Relaxed structures: Ia-3 Ho2O3(110) on I-43d Bi4Ge3O12(110)

1 cell of Ho2O3(110) on 1 of Bi4Ge3O12(110), with [1-1-1] along [1-1-1]; the film is strained by −0.3% and −0.3% in the plane and +0.4% along its normal. The learned potential PET-MAD placed the film on the substrate, for up to three pairs of terminations. DFT then relaxed up to 6 Å on each side of the interface, with the rest of the substrate held and the rest of the film rigid, and the same atoms of each slab alone.

The interface (20 Bi, 15 Ge, 40 Ho and 120 O atoms), relaxed in r2SCAN+rVV10:
195
Lattice="9.0655 0 0 -3.0218 8.5471 0 0 0 50.4" pbc="T T F"
O -1.287 8.081 7.028
Bi 5.073 5.189 7.055
O -0.347 1.881 7.274
O 3.769 3.574 7.253
O 3.972 7.096 7.54
Bi 0.608 7.351 7.661
O 4.489 0.717 7.927
Ge -0.754 3.341 7.985
O 6.662 3.804 8.012
Ge 3.784 2.236 8.395
O 0.282 4.64 8.377
Bi 0.719 0.427 8.584
O 2.104 2.038 8.892
O 4.859 5.429 9.168
Ge 3.72 6.842 9.258
O 2.05 6.434 9.531
O -0.496 7.616 9.513
O 4.614 2.66 9.909
Bi 1.54 4.257 10.172
O -0.164 2.74 10.422
Bi 6.154 4.168 10.426
O 4.165 7.857 10.605
Ge -0.712 6.901 11.094
O 6.664 6.498 11.28
Bi 5.021 0.708 11.363
O 0.082 5.369 11.372
O 6.562 2.21 11.764
O 4.602 4.797 11.795
Ge -0.755 2.137 11.98
O -0.094 8.079 12.22
O -0.094 0.56 12.38
O 2.07 4.037 12.62
Bi 5.039 7.126 12.59
O 3.974 1.998 12.79
Ge 3.777 3.739 12.905
O 2.927 8.455 13.19
O -0.559 3.107 13.43
Bi 2.017 0.704 13.83
Bi 0.507 4.978 13.83
O -2.07 7.381 14.231
O 4.438 4.181 14.47
Ge 2.266 8.013 14.755
O 2.463 6.272 14.871
O 0.559 8.31 15.04
Bi 6.55 2.853 15.071
O -1.605 4.833 15.281
O 1.416 3.806 15.44
Ge -2.266 6.41 15.681
O 6.138 0.467 15.921
O 5.092 6.508 16.081
O 1.605 1.161 16.321
Bi 3.528 4.99 16.291
O 8.114 2.276 16.49
Ge 0.755 2.671 16.606
O 5.485 3.441 16.891
O -1.417 6.919 17.131
Bi 3.013 0 17.531
Bi 7.546 0 17.531
O 3.116 6.919 17.932
O 0.952 3.441 18.172
Ge 5.288 2.671 18.456
O 3.581 2.276 18.572
O 6.138 1.161 18.741
Bi -1.004 4.99 18.772
O 0.559 6.508 18.982
O 1.605 0.467 19.141
Ge 2.252 6.427 19.396
O 6.055 3.694 19.628
O 2.9 4.833 19.723
Bi 2.011 2.857 20.004
O -2.138 6.279 20.087
O 5.091 8.272 20.095
Ge -2.233 8.01 20.324
O 0.006 4.364 20.694
O 2.496 7.423 20.817
Bi 6.504 0.822 20.999
Bi 4.95 5.026 21.139
O 3.953 3.055 21.485
O -0.619 1.895 21.902
O -1.53 8.383 21.874
Ge -0.755 3.626 22.086
O 6.585 4.027 22.277
O 4.461 0.62 22.783
Bi 0.469 7.276 22.801
Ge 3.836 2.257 23.055
O 4.681 5.927 23.202
O 2.182 2.295 23.614
O -0.325 4.203 23.708
Bi 0.674 0.819 23.792
O 4.786 3.127 24.208
O 1.943 6.439 24.308
O -0.856 7.8 24.398
Bi 6.652 4.625 24.454
Ge 3.716 6.546 24.504
O 4.296 8.118 24.894
O 3.86 5.436 25.923
O 6.651 3.169 26.006
Ho 1.377 5.052 26.017
O 0.343 0.777 26.229
Ho 4.265 2.99 26.345
O -0.715 5.389 26.409
Ho 7.147 1.035 26.525
Ho -1.576 7.452 26.473
O 4.922 1.027 26.724
O 2.123 3.21 26.748
Ho 7.178 4.291 27.933
O 1.83 6.1 27.915
O -0.622 8.478 28.047
Ho 1.132 1.811 28.098
Ho 4.14 6.038 28.125
O 6.337 6.464 28.088
O 8.032 2.284 28.302
O 4.99 3.921 28.253
O 3.846 8.201 28.279
Ho 1.571 8.316 28.414
O 2.007 3.107 29.719
O -0.903 5.001 29.791
Ho -1.491 7.25 29.813
Ho 7.396 0.97 30.02
O 5.16 1.298 29.956
Ho 1.335 5.227 29.995
O 0.555 0.664 30.101
O 3.57 5.497 30.223
Ho 4.163 3.247 30.251
O 0.672 7.357 30.349
Ho 1.148 2.176 31.634
O 6.712 6.602 31.723
O 3.692 8.182 31.713
O 7.901 2.266 31.796
Ho 4.549 0.177 31.877
Ho -1.488 4.459 31.878
O 3.318 2.038 32.041
O 5.401 4.032 31.96
O 0.82 4.359 32.033
Ho 4.545 6.18 32.123
O 0.546 7.462 33.419
Ho 7.569 0.846 33.497
O 0.819 1.024 33.507
Ho 4.356 3.109 33.741
O 3.317 5.108 33.657
Ho -1.687 7.384 33.74
O 5.397 1.11 33.826
O -1.172 5.196 33.973
Ho 1.143 5.375 33.984
O 5.146 7.304 34.061
Ho 4.168 0.036 35.359
O 7.894 1.861 35.449
O 5.395 4.181 35.44
O 3.31 2.187 35.521
Ho 1.135 1.76 35.603
Ho 4.166 6.042 35.604
O 0.813 3.954 35.685
Ho 7.567 4.046 35.848
O 2 6.584 35.767
O -1.022 8.164 35.759
O 5.026 7.389 37.145
O 5.143 0.73 37.234
Ho 4.539 2.971 37.222
O -0.894 5.561 37.382
Ho 7.377 0.974 37.466
Ho 1.337 5.246 37.467
O 3.568 4.932 37.554
O 0.548 1.216 37.699
Ho -1.872 7.522 37.709
O 6.708 3.105 37.787
Ho 4.178 6.466 39.114
O 3.677 2.329 39.198
O 0.66 3.897 39.178
Ho 4.559 0.188 39.339
O 1.854 6.542 39.259
Ho -1.516 4.449 39.357
O -0.648 8.309 39.443
O 6.884 0.121 39.543
O 6.351 6.324 39.517
Ho 1.518 1.884 39.574
O 6.554 3.188 40.949
Ho 1.492 5.119 40.982
O 3.813 5.284 40.964
O 0.312 0.833 41.2
Ho 4.329 3.089 41.276
O -0.668 5.349 41.309
Ho -1.665 7.349 41.342
O 4.846 0.869 41.473
Ho 7.19 1.078 41.612
O 2.09 3.028 41.585
Ho 7.059 4.278 42.817
O 6.244 6.35 42.849
O 1.823 6.129 42.913
O 2.393 0.017 43.048
Ho 1.119 1.765 42.984
Ho 4.142 5.994 43.012
O -0.87 2.464 43.249
O 4.907 3.891 43.242
Ho 1.524 8.178 43.215
O 3.704 8.192 43.185

The strained slab of Ia-3 Ho2O3(110) alone (40 Ho and 60 O atoms), relaxed in r2SCAN+rVV10:
100
Lattice="9.0655 0 0 -3.0218 8.5471 0 0 0 30.72" pbc="T T F"
O 6.512 3.171 6.795
O 3.76 5.312 6.864
O 0.108 0.584 7.028
Ho 1.604 5.074 6.986
O -0.543 5.537 7.084
Ho 4.389 3.136 7.178
Ho -1.678 7.414 7.213
O 4.856 0.987 7.378
Ho 7.119 1.182 7.364
O 2.089 3.108 7.44
Ho 7.235 4.335 8.506
O -0.675 8.44 8.743
Ho 1.093 1.757 8.825
O 1.856 6.117 8.799
O 6.363 6.458 8.789
Ho 4.159 6.057 8.898
O 8.004 2.308 9.04
O 3.8 8.232 9.041
O 5.032 3.926 9.077
Ho 1.536 8.341 9.152
O 1.971 3.093 10.445
O -0.919 4.996 10.522
Ho -1.504 7.226 10.562
O 5.125 1.293 10.701
O 0.524 0.651 10.841
Ho 7.362 0.978 10.785
Ho 1.313 5.227 10.793
Ho 4.141 3.251 11.015
O 3.554 5.479 11.007
O 0.634 7.374 11.1
Ho 1.126 2.168 12.39
O 6.69 6.595 12.478
O 3.67 8.175 12.469
Ho 4.527 0.17 12.632
O 7.879 2.258 12.552
Ho -1.51 4.451 12.633
O 5.379 4.025 12.716
O 3.295 2.031 12.796
O 0.798 4.352 12.788
Ho 4.523 6.172 12.878
O 0.524 7.455 14.175
Ho 7.547 0.839 14.252
O 0.796 1.016 14.263
O 3.294 5.1 14.412
Ho 4.334 3.101 14.496
Ho -1.71 7.376 14.495
O 5.375 1.103 14.582
O -1.194 5.189 14.729
Ho 1.121 5.367 14.74
O 5.124 7.297 14.816
Ho 4.146 0.029 16.114
O 7.872 1.854 16.204
O 5.373 4.174 16.196
O 3.288 2.179 16.277
Ho 1.113 1.752 16.359
O 0.791 3.946 16.441
Ho 4.144 6.035 16.36
O 1.978 6.576 16.523
O -1.045 8.156 16.514
Ho 7.545 4.039 16.603
O 5.004 7.382 17.901
O 5.121 0.722 17.989
Ho 4.516 2.963 17.978
O -0.916 5.553 18.137
Ho 7.355 0.967 18.222
Ho 1.315 5.238 18.223
O 3.546 4.925 18.309
O 0.526 1.209 18.454
O 6.686 3.097 18.543
Ho -1.894 7.515 18.465
O 0.638 3.89 19.934
Ho 4.155 6.458 19.87
O 3.655 2.321 19.954
O 1.832 6.535 20.015
Ho 4.537 0.18 20.095
Ho -1.538 4.442 20.113
O -0.67 8.301 20.199
O 6.862 0.114 20.298
Ho 1.496 1.877 20.329
O 6.329 6.316 20.273
O 6.532 3.181 21.704
Ho 1.469 5.111 21.737
O 3.791 5.276 21.72
O 0.29 0.825 21.956
Ho 4.307 3.082 22.031
O -0.69 5.341 22.064
Ho -1.688 7.341 22.098
O 4.823 0.861 22.228
O 2.067 3.02 22.34
Ho 7.168 1.07 22.368
Ho 7.037 4.271 23.573
O 6.222 6.343 23.604
Ho 1.097 1.758 23.739
O 1.801 6.122 23.669
O 2.371 0.009 23.803
Ho 4.12 5.987 23.767
O 3.681 8.184 23.941
O 8.173 2.457 24.004
O 4.885 3.884 23.997
Ho 1.502 8.171 23.971

The interface (20 Bi, 15 Ge, 40 Ho and 120 O atoms), relaxed in r2SCAN+rVV10:
195
Lattice="9.0655 0 0 -3.0218 8.5471 0 0 0 50.4" pbc="T T F"
Bi 5.073 5.189 7.077
O -1.287 8.081 7.051
O -0.347 1.881 7.296
O 3.769 3.574 7.275
O 3.972 7.096 7.562
Bi 0.608 7.351 7.683
O 4.489 0.717 7.95
Ge -0.754 3.341 8.007
O 6.662 3.804 8.034
Ge 3.784 2.236 8.417
O 0.282 4.64 8.399
Bi 0.719 0.427 8.606
O 2.104 2.038 8.915
O 4.859 5.429 9.191
Ge 3.72 6.842 9.281
O -0.496 7.616 9.535
O 2.05 6.434 9.553
O 4.614 2.66 9.932
Bi 1.54 4.257 10.194
O -0.164 2.74 10.445
Bi 6.154 4.168 10.449
O 4.165 7.857 10.628
Ge -0.712 6.901 11.117
O 6.664 6.498 11.302
Bi 5.021 0.708 11.385
O 0.082 5.369 11.394
O 6.562 2.21 11.786
O 4.602 4.797 11.817
Ge -0.755 2.137 12.002
O -0.094 8.079 12.242
O -0.094 0.56 12.402
O 2.07 4.037 12.643
Bi 5.039 7.126 12.612
O 3.974 1.998 12.812
Ge 3.777 3.739 12.927
O 2.927 8.455 13.212
O -0.559 3.107 13.452
Bi 2.017 0.704 13.853
Bi 0.507 4.978 13.853
O -2.07 7.381 14.253
O 4.438 4.181 14.493
Ge 2.266 8.013 14.778
O 2.463 6.272 14.893
Bi 6.55 2.853 15.093
O 0.559 8.31 15.062
O -1.605 4.833 15.303
O 1.416 3.806 15.463
Ge -2.266 6.41 15.703
O 6.138 0.467 15.943
O 5.092 6.508 16.103
O 1.605 1.161 16.344
Bi 3.528 4.99 16.313
O 8.114 2.276 16.513
Ge 0.755 2.671 16.628
O 5.485 3.441 16.913
O -1.417 6.919 17.153
Bi 3.013 0 17.554
Bi 7.546 0 17.554
O 3.116 6.919 17.954
O 0.952 3.441 18.194
Ge 5.288 2.671 18.479
O 3.581 2.276 18.594
O 6.138 1.161 18.763
Bi -1.004 4.99 18.794
O 0.559 6.508 19.004
O 1.605 0.467 19.164
Ge 2.262 6.391 19.396
O 5.879 3.956 19.505
O 2.96 4.802 19.71
Bi 2.01 2.85 20.006
O 5.101 8.225 20.123
O -2.037 6.283 20.253
Ge -2.249 8.02 20.335
O -0.014 4.296 20.676
O 2.549 7.235 20.89
Bi 4.989 4.969 21.104
Bi 6.549 0.489 21.427
O 3.954 3.091 21.556
O -1.593 8.533 21.895
O 6.548 3.887 22.144
Ge -0.758 3.801 22.196
O -0.39 2.089 22.321
O 4.355 0.47 22.52
Bi 0.273 7.055 22.716
Ge 3.953 2.092 23
O 4.238 7.843 23.157
O -0.38 4.811 23.599
Bi 0.827 0.912 23.724
O 2.377 2.359 23.758
O 5.093 2.521 24.236
O 4.082 5.248 24.446
O 1.684 6.624 24.382
Ge 3.408 6.888 24.37
O -0.797 7.726 24.376
Bi 6.199 4.585 24.559
Ho 3.196 3.606 25.907
O 3.71 7.707 25.913
Ho -0.003 5.817 25.962
O 6.768 6.185 26.067
Ho 5.83 1.401 26.171
O 1.136 3.983 26.333
O 8.004 1.616 26.358
O 5.728 3.584 26.402
O 3.639 1.668 26.548
Ho 5.925 8.198 26.549
O 0.848 6.951 27.595
O 3.634 4.826 27.766
O 1.112 0.733 27.944
Ho 0.05 2.786 27.861
Ho 5.961 5.07 27.914
O -0.935 4.793 28.048
Ho 3.031 6.961 28.037
O 5.617 0.596 28.247
Ho 3.289 0.48 28.27
O 5.263 7.183 28.33
Ho 0.247 5.78 29.604
O 8.108 1.699 29.704
O 1.107 3.658 29.772
O 5.595 3.98 29.761
Ho 3.275 4.056 29.858
Ho -2.759 8.412 29.901
O 3.63 1.884 29.978
O 2.416 6.221 30.012
O -0.608 7.791 30.045
Ho 5.941 1.796 30.109
O 5.448 7.004 31.408
Ho -0.109 2.873 31.485
O -0.713 5.115 31.495
O 5.326 0.284 31.645
Ho 3.095 0.598 31.729
Ho 6.118 4.872 31.728
O 0.864 0.913 31.814
O 6.787 2.741 32.049
O 3.884 4.629 31.962
Ho 3.281 6.871 31.972
Ho -2.761 7.944 33.347
O 3.76 1.935 33.429
O 0.74 3.518 33.437
O -0.447 7.852 33.509
Ho 5.924 1.396 33.592
Ho -0.125 5.659 33.591
O 6.632 5.759 33.747
O 2.051 6.086 33.673
Ho 2.909 3.938 33.836
O 4.135 8.082 33.755
O 6.907 2.657 35.134
O 0.59 0.547 35.222
Ho 2.904 0.724 35.211
O 4.135 5.013 35.37
O 5.077 0.463 35.542
Ho 0.076 2.735 35.455
Ho 3.094 7.011 35.456
Ho 6.31 4.745 35.698
O -0.442 4.924 35.687
O 2.307 2.814 35.775
Ho 6.307 1.536 37.074
O 2.056 5.937 37.154
O 4.141 7.933 37.236
O -0.44 8.258 37.163
Ho 3.289 4.076 37.317
Ho -2.75 8.359 37.318
O 6.639 6.165 37.4
O -0.591 1.955 37.473
O 5.454 3.536 37.481
Ho -0.116 6.073 37.563
O 2.409 2.737 38.875
O 5.347 0.849 38.978
Ho 2.916 7.161 38.971
O -0.718 4.559 39.138
Ho 3.096 0.591 39.191
Ho 6.123 4.888 39.202
O 3.888 5.196 39.273
Ho 0.263 2.586 39.427
O 0.851 0.344 39.467
O 0.737 6.998 39.542
Ho 3.308 3.709 40.853
O 3.785 7.814 40.941
O 5.587 3.593 40.96
O 6.769 6.208 40.969
Ho 5.942 1.412 41.116
O 3.614 1.472 41.209
O 8.148 1.815 41.234
Ho -0.136 5.677 41.184
O 1.104 3.8 41.258
Ho 6.001 8.234 41.511
O 0.851 6.994 42.624
O 3.615 4.865 42.668
Ho 5.882 5.068 42.684
Ho 0.113 2.778 42.836
Ho 3.146 7.032 42.876
O 1.233 0.896 42.991
O -1.115 4.497 43.028
Ho 3.383 0.435 43.063
O 5.542 0.686 43.176
O 5.285 7.067 43.235

The strained slab of Ia-3 Ho2O3(110) alone (40 Ho and 60 O atoms), relaxed in r2SCAN+rVV10:
100
Lattice="9.0655 0 0 -3.0218 8.5471 0 0 0 30.72" pbc="T T F"
Ho 3.302 3.54 6.849
O -2.137 6.365 6.825
O 3.65 7.802 6.802
O 5.479 3.538 6.888
O 1.149 3.912 7.024
Ho 5.906 1.343 7.058
Ho -0.153 5.641 7.077
O 3.594 1.51 7.152
O 7.994 1.695 7.211
Ho 5.787 8.174 7.247
Ho 5.929 4.989 8.424
O 0.83 6.915 8.429
O 3.602 4.781 8.556
O 1.097 0.696 8.711
Ho 0.112 2.691 8.677
Ho 3.063 6.982 8.747
O -0.946 4.724 8.826
Ho 3.252 0.45 9.039
O 5.566 0.609 9.066
O 5.275 7.096 9.076
Ho 0.27 5.775 10.428
O 8.107 1.673 10.474
O 5.618 4.005 10.454
O 1.12 3.658 10.563
Ho -2.771 8.357 10.645
O 3.611 1.888 10.725
Ho 3.298 4.075 10.656
O 2.409 6.214 10.797
O -0.602 7.786 10.815
Ho 5.933 1.818 10.884
O 5.445 6.999 12.176
Ho -0.111 2.868 12.254
O -0.716 5.109 12.264
O 5.324 0.279 12.414
Ho 3.093 0.593 12.498
Ho 6.116 4.867 12.497
O 0.862 0.908 12.583
O 3.882 4.624 12.73
Ho 3.278 6.866 12.741
O 6.785 2.736 12.818
Ho -2.763 7.938 14.116
O 3.757 1.93 14.197
O 0.738 3.512 14.206
O -0.45 7.846 14.278
Ho 5.922 1.391 14.361
Ho -0.127 5.654 14.36
O 2.049 6.081 14.442
O 6.629 5.754 14.515
O 4.132 8.077 14.524
Ho 2.906 3.933 14.605
O 6.905 2.651 15.902
O 0.588 0.541 15.99
Ho 2.902 0.719 15.979
O 4.133 5.007 16.138
Ho 0.073 2.73 16.223
Ho 3.092 7.006 16.224
O 5.075 0.458 16.311
O 2.305 2.809 16.544
Ho 6.308 4.739 16.466
O -0.444 4.918 16.456
Ho 6.304 1.53 17.843
O 2.054 5.931 17.922
O -0.443 8.252 17.931
O 4.138 7.927 18.005
Ho 3.286 4.071 18.086
Ho -2.752 8.354 18.087
O -0.593 1.95 18.241
O 5.452 3.53 18.249
O 6.637 6.159 18.169
Ho -0.118 6.068 18.331
O 2.407 2.732 19.644
O 5.344 0.843 19.747
Ho 2.913 7.155 19.739
O -0.72 4.554 19.907
Ho 3.093 0.586 19.96
Ho 6.12 4.882 19.97
O 3.885 5.191 20.041
O 0.849 0.339 20.235
Ho 0.26 2.58 20.196
O 0.735 6.993 20.31
Ho 3.305 3.704 21.622
O 5.585 3.588 21.728
O 6.766 6.202 21.737
O 3.782 7.809 21.709
Ho 5.94 1.407 21.885
O 3.612 1.466 21.978
O 8.146 1.81 22.002
O 1.102 3.795 22.027
Ho -0.139 5.672 21.953
Ho 5.999 8.229 22.279
O 3.613 4.86 23.437
O 0.848 6.989 23.393
Ho 5.88 5.062 23.453
Ho 0.111 2.773 23.604
Ho 3.144 7.027 23.644
Ho 3.38 0.429 23.831
O 1.231 0.891 23.76
O -1.118 4.492 23.796
O 5.54 0.681 23.945
O 5.282 7.062 24.004

The interface (20 Bi, 15 Ge, 40 Ho and 120 O atoms), relaxed in r2SCAN+rVV10:
195
Lattice="9.0655 0 0 -3.0218 8.5471 0 0 0 50.4" pbc="T T F"
O -0.522 5.05 6.732
O 4.325 2.734 7.246
Bi 6.123 1.476 7.272
O -0.042 2.118 7.618
Ge -0.662 3.753 7.841
Bi 0.481 6.662 8.163
O 6.802 3.193 8.411
O 4.332 8.471 8.549
O 4.68 0.608 8.667
Ge 3.792 2.171 8.793
O 2.119 2.22 9.213
O 0.114 4.721 9.168
Bi 0.384 0.941 9.329
O 5.021 5.793 9.273
O 2.286 6.306 9.335
Ge 3.891 7.072 9.538
O -0.602 7.506 9.827
O 4.424 2.897 10.269
Bi 5.996 4.375 10.499
Bi 1.683 4.272 10.654
O 0.12 2.567 10.91
O 3.914 7.711 11.191
Ge -0.724 6.911 11.489
O 6.667 6.494 11.724
Bi 5.073 0.734 11.782
O 0.231 5.469 11.81
O 6.624 2.236 11.979
O 4.579 4.805 12.18
Ge -0.755 2.137 12.396
O -0.094 8.079 12.636
O -0.094 0.56 12.796
O 2.07 4.037 13.037
Bi 5.039 7.126 13.006
O 3.974 1.998 13.206
Ge 3.777 3.739 13.321
O 2.927 8.455 13.606
O -0.559 3.107 13.846
Bi 2.017 0.704 14.247
Bi 0.507 4.978 14.247
O -2.07 7.381 14.647
O 4.438 4.181 14.887
Ge 2.266 8.013 15.172
O 2.463 6.272 15.287
Bi 6.55 2.853 15.487
O 0.559 8.31 15.456
O -1.605 4.833 15.697
O 1.416 3.806 15.857
Ge -2.266 6.41 16.097
O 6.138 0.467 16.337
O 5.092 6.508 16.497
O 1.605 1.161 16.738
Bi 3.528 4.99 16.707
O 8.114 2.276 16.907
Ge 0.755 2.671 17.022
O 5.485 3.441 17.307
O -1.417 6.919 17.547
Bi 3.013 0 17.948
Bi 7.546 0 17.948
O 3.116 6.919 18.348
O 0.952 3.441 18.588
Ge 5.288 2.671 18.873
O 3.581 2.276 18.988
O 6.138 1.161 19.157
Bi -1.004 4.99 19.188
O 0.559 6.508 19.398
O 1.605 0.467 19.558
Ge 2.26 6.41 19.787
O 5.962 3.736 20.066
O 8.213 0.005 20.333
O 2.894 4.869 20.276
Bi 2.012 2.864 20.421
O -2.179 6.269 20.508
Ge -2.231 8.006 20.721
O -0.085 4.22 21.181
O 2.268 7.54 21.163
Bi 6.692 0.912 21.555
Bi 5.131 4.856 21.826
O -1.355 8.365 22.201
O 3.75 3.171 22.288
Ge -0.734 3.647 22.738
Bi 0.665 7.291 22.657
O 4.549 7.882 22.695
O -0.55 1.856 22.758
O 6.585 3.721 22.823
O 4.479 0.633 23.165
Ge 3.676 2.094 23.689
O 4.801 5.604 24.14
Ge 3.947 7.129 24.119
Bi 0.379 0.523 24.245
O 1.981 1.927 24.17
O -0.027 4.286 24.174
O 2.193 6.882 24.274
Bi 2.405 4.525 24.948
O 4.047 2.846 25.222
O 4.39 8.088 25.496
O 0.161 1.513 26.159
Ho 5.679 5.71 26.292
O 0.278 8.447 26.339
Ho -0.801 3.654 26.378
O -1.192 5.79 26.416
O 3.361 5.735 26.54
Ho 2.301 7.81 26.572
Ho 2.415 1.804 26.725
O 1.394 3.912 26.706
O 6.121 3.744 26.77
O 6.248 0.554 28.01
Ho -0.729 7.166 27.984
O 5.961 6.975 28.059
Ho 8.491 0.618 28.182
O 3.537 2.9 28.295
Ho 2.492 4.86 28.425
O 1.483 6.881 28.4
O 1.661 0.728 28.549
O 8.058 2.794 28.517
Ho 5.72 2.645 28.565
O -1.044 6.161 29.992
Ho 2.695 7.981 29.97
O 1.443 3.802 30.052
O 3.542 5.83 30.127
Ho 2.663 1.933 30.185
Ho 5.729 6.263 30.166
O 6.035 4.059 30.269
O 4.863 8.412 30.282
O 4.827 1.406 30.369
Ho -0.742 3.954 30.407
O 1.803 0.611 31.718
Ho 2.29 5.028 31.795
O 1.685 7.269 31.806
O 7.725 2.439 31.955
Ho 5.494 2.752 32.039
Ho -0.549 7.026 32.038
O 3.263 3.067 32.125
Ho 8.701 0.478 32.283
O 6.283 6.784 32.272
O 0.121 4.896 32.359
Ho 2.66 1.551 33.657
O 6.159 4.09 33.739
O 3.139 5.672 33.747
O 4.973 1.459 33.82
Ho -0.743 3.551 33.903
Ho 2.274 7.813 33.902
O 4.45 8.241 33.984
O 0.49 1.69 34.066
Ho 5.308 6.093 34.147
O -0.035 7.914 34.057
O 0.241 4.811 35.444
O 2.989 2.701 35.532
Ho 5.303 2.878 35.521
O -2.532 7.167 35.68
Ho 8.515 0.619 35.766
Ho 2.474 4.889 35.765
O 7.476 2.617 35.852
Ho -0.357 6.899 36.008
O 1.957 7.078 35.997
O 4.706 4.969 36.086
Ho -0.36 3.69 37.385
O 0.496 1.54 37.547
O 4.98 1.865 37.473
O 4.455 8.091 37.464
Ho 2.671 1.966 37.629
Ho 5.687 6.231 37.627
O -0.027 8.319 37.711
O 1.808 4.109 37.783
O -1.213 5.69 37.791
Ho 2.283 8.227 37.873
O 4.808 4.892 39.186
Ho 8.336 0.768 39.281
O 7.745 3.003 39.288
O 1.681 6.714 39.448
Ho 5.495 2.745 39.502
Ho -0.544 7.042 39.512
O 6.286 7.351 39.583
Ho 2.661 4.74 39.738
O 3.25 2.498 39.777
O 6.158 0.606 39.852
Ho 5.706 5.863 41.164
O 0.14 1.422 41.251
O -1.079 5.747 41.27
O 0.102 8.362 41.279
Ho -0.724 3.566 41.427
O 6.013 3.626 41.52
O 1.481 3.97 41.544
Ho 2.262 7.832 41.495
O 3.503 5.955 41.569
Ho 2.356 1.842 41.821
O 6.271 0.602 42.935
O 6.014 7.02 42.979
Ho -0.785 7.222 42.994
Ho 2.512 4.933 43.146
Ho 8.567 0.64 43.186
O 3.632 3.051 43.302
O 1.283 6.652 43.338
Ho 5.781 2.589 43.373
O 1.64 0.675 43.546
O 7.941 2.84 43.487
